Relaxed structures: β-Al0.25In0.5Ga1.25O3/β-Al0.75In0.25GaO3 on β-Al1.25In0.5Ga0.25O3(−201)

Each layer is strained to the substrate's lattice, and an alloy is one ordered cell. In a superlattice, the layers' middles were held while the interfaces relaxed.

Bulk beta-Al0.25In0.5Ga1.25O3, strained in its (-201) plane (Al0.25In0.5Ga1.25O3), relaxed in r2SCAN:
{"group": "Pm", "cell": {"a": 5.951, "b": 3.052, "c": 12.432, "beta": 102.63}, "sites": [["Al", "1b", 0.156, 0.5, 0.8514], ["Ga", "1a", 0.2983, 0, 0.086], ["Ga", "1a", 0.7019, 0, 0.9058], ["Ga", "1b", 0.1927, 0.5, 0.4019], ["Ga", "1b", 0.8073, 0.5, 0.6016], ["Ga", "1b", 0.8446, 0.5, 0.146], ["In", "1a", 0.3414, 0, 0.6621], ["In", "1a", 0.6571, 0, 0.3394], ["O", "1a", 0.05, 0, 0.1536], ["O", "1a", 0.2301, 0, 0.4873], ["O", "1a", 0.3834, 0, 0.8402], ["O", "1a", 0.6102, 0, 0.1596], ["O", "1a", 0.7692, 0, 0.5163], ["O", "1a", 0.962, 0, 0.8465], ["O", "1b", 0.1011, 0.5, 0.6889], ["O", "1b", 0.2573, 0.5, 0.0022], ["O", "1b", 0.4165, 0.5, 0.3253], ["O", "1b", 0.5848, 0.5, 0.6797], ["O", "1b", 0.7376, 0.5, 0.9897], ["O", "1b", 0.8984, 0.5, 0.3166]]}

A superlattice of the two layers (12 Al, 27 Ga, 9 In and 72 O atoms), relaxed in r2SCAN:
120
Lattice="14.911 0 0 0 3.052 0 5.9402 0 28.4551" pbc="T T T"
Al 9.903 0 0.016
In 5.097 0 0.069
Al 2.223 1.526 0.051
Al 12.551 1.526 0.058
O 13.222 0 0.996
O 10.852 1.526 0.99
O 3.16 0 1.104
O 5.884 1.526 1.244
O 8.478 0 1.28
O 0.819 1.526 1.277
Ga 14.878 0 1.873
Ga 7.588 1.526 1.87
Ga 10.985 1.526 2.842
Ga 3.4 0 2.976
O 10.188 0 3.496
O 12.657 1.526 3.549
O 2.59 1.526 3.58
O 15.214 0 3.743
O 7.479 1.526 3.737
O 5.033 0 3.856
In 13.311 0 4.801
Al 1.219 1.526 4.806
In 8.533 0 4.859
Ga 5.674 1.526 4.859
O 1.834 0 5.768
O 14.459 1.526 5.859
O 6.637 0 5.956
O 9.204 1.526 6.092
O 11.705 0 6.209
O 4.251 1.526 6.162
Ga 3.413 0 6.741
Ga 10.855 1.526 6.804
Ga 14.476 1.526 7.704
Ga 6.873 0 7.822
O 13.631 0 8.301
O 6.056 1.526 8.427
O 16.14 1.526 8.403
O 3.764 0 8.601
O 10.897 1.526 8.642
O 8.507 0 8.698
Al 4.669 1.526 9.627
In 11.986 0 9.674
In 16.782 0 9.666
Ga 9.13 1.526 9.729
O 5.281 0 10.603
O 3.01 1.526 10.688
O 10.088 0 10.78
O 12.64 1.526 10.916
O 15.157 0 11.028
O 7.708 1.526 10.992
Ga 6.863 0 11.548
Ga 14.298 1.526 11.588
Ga 3.055 1.526 12.525
Ga 10.327 0 12.628
O 17.109 0 13.107
O 4.714 1.526 13.233
O 9.523 1.526 13.248
O 7.238 0 13.401
O 14.336 1.526 13.421
O 11.961 0 13.486
In 15.434 0 14.449
Al 8.127 1.526 14.426
In 5.366 0 14.495
Ga 12.588 1.526 14.502
O 8.729 0 15.419
O 6.519 1.526 15.503
O 13.545 0 15.562
O 16.104 1.526 15.672
O 3.716 0 15.814
O 11.167 1.526 15.778
Ga 10.319 0 16.323
Ga 17.759 1.526 16.344
Ga 13.775 0 17.418
Ga 6.65 1.526 17.352
O 5.732 0 17.834
O 12.906 1.526 17.992
O 10.532 0 18.19
O 15.425 0 18.246
O 8.242 1.526 18.232
O 17.762 1.526 18.176
In 4.038 0 19.152
Al 8.9 0 19.184
Al 11.486 1.526 19.161
Al 16.084 1.526 19.188
O 12.137 0 20.143
O 9.838 1.526 20.121
O 17.012 0 20.196
O 4.826 1.526 20.315
O 7.444 0 20.382
O 14.671 1.526 20.376
Ga 13.809 0 20.943
Ga 6.535 1.526 20.9
Ga 10.113 1.526 21.972
Ga 17.252 0 22.058
O 9.246 0 22.524
O 16.388 1.526 22.63
O 14.021 0 22.818
O 6.377 1.526 22.76
O 18.903 0 22.884
O 11.717 1.526 22.863
In 7.535 0 23.821
Al 12.376 0 23.803
Al 14.987 1.526 23.826
Al 19.578 1.526 23.798
O 15.643 0 24.795
O 13.332 1.526 24.778
O 5.602 0 24.855
O 10.934 0 25.038
O 8.334 1.526 24.978
O 18.164 1.526 25.03
Ga 17.312 0 25.624
Ga 10.039 1.526 25.597
Ga 13.58 1.526 26.641
Ga 5.841 0 26.736
O 12.713 0 27.195
O 19.88 1.526 27.29
O 17.501 0 27.503
O 9.889 1.526 27.461
O 15.183 1.526 27.534
O 7.492 0 27.581
